Relaxed structures from a DFT study of a free-standing (001) film of 8 cation layers cut from monoclinic (P21/c) Hf0.5Zr0.5O2; Hf and Zr in alternate planes, bare

They can include metastable forms, forms that only their symmetry keeps from distorting, and reference structures, such as a clean host or a free molecule. Many lattices were held, and may come from another functional. Learned potentials proposed many of the starting structures, and made any amorphous part.

A film (8 Hf, 32 O and 8 Zr atoms), relaxed in r2SCAN+rVV10:
48
Lattice="5.1087 0 0 0 5.2076 0 0 0 34.5" pbc="T T F"
O 4.107 1.483 7.022
O 1.33 4.184 7.368
Hf 2.88 0.233 7.959
Zr 0.141 2.771 8.152
O 1.638 1.542 8.699
O 3.66 3.879 9.079
O 4.005 1.209 9.596
O 0.887 3.531 10.114
Hf 2.552 2.383 10.51
Zr 4.816 4.98 10.882
O 1.343 0.955 11.282
O 3.214 3.898 11.827
O 3.67 1.361 12.162
O 0.447 4.311 12.8
Hf 2.147 0.234 13.122
Zr 4.369 2.823 13.531
O 0.95 1.696 13.87
O 2.783 3.934 14.493
O 3.263 1.26 14.76
O 0.005 3.479 15.448
Hf 1.719 2.382 15.739
Zr 3.936 4.991 16.154
O 0.537 0.891 16.466
O 2.352 3.875 17.126
O 2.84 1.345 17.372
O 4.683 4.344 18.067
Hf 1.291 0.224 18.354
Zr 3.508 2.827 18.77
O 0.111 1.718 19.079
O 1.928 3.947 19.74
O 2.411 1.271 20.001
O 4.266 3.487 20.669
Hf 0.861 2.387 20.974
Zr 3.082 4.984 21.385
O 4.786 0.909 21.716
O 1.518 3.862 22.34
O 1.981 1.328 22.662
O 3.866 4.299 23.258
Hf 0.419 0.233 23.618
Zr 2.663 2.835 23.999
O 4.351 1.69 24.378
O 1.17 3.989 24.91
O 1.544 1.306 25.41
O 3.564 3.65 25.837
Hf 5.083 2.428 26.304
Zr 2.334 4.966 26.595
O 3.928 1.023 27.127
O 1.11 3.659 27.478
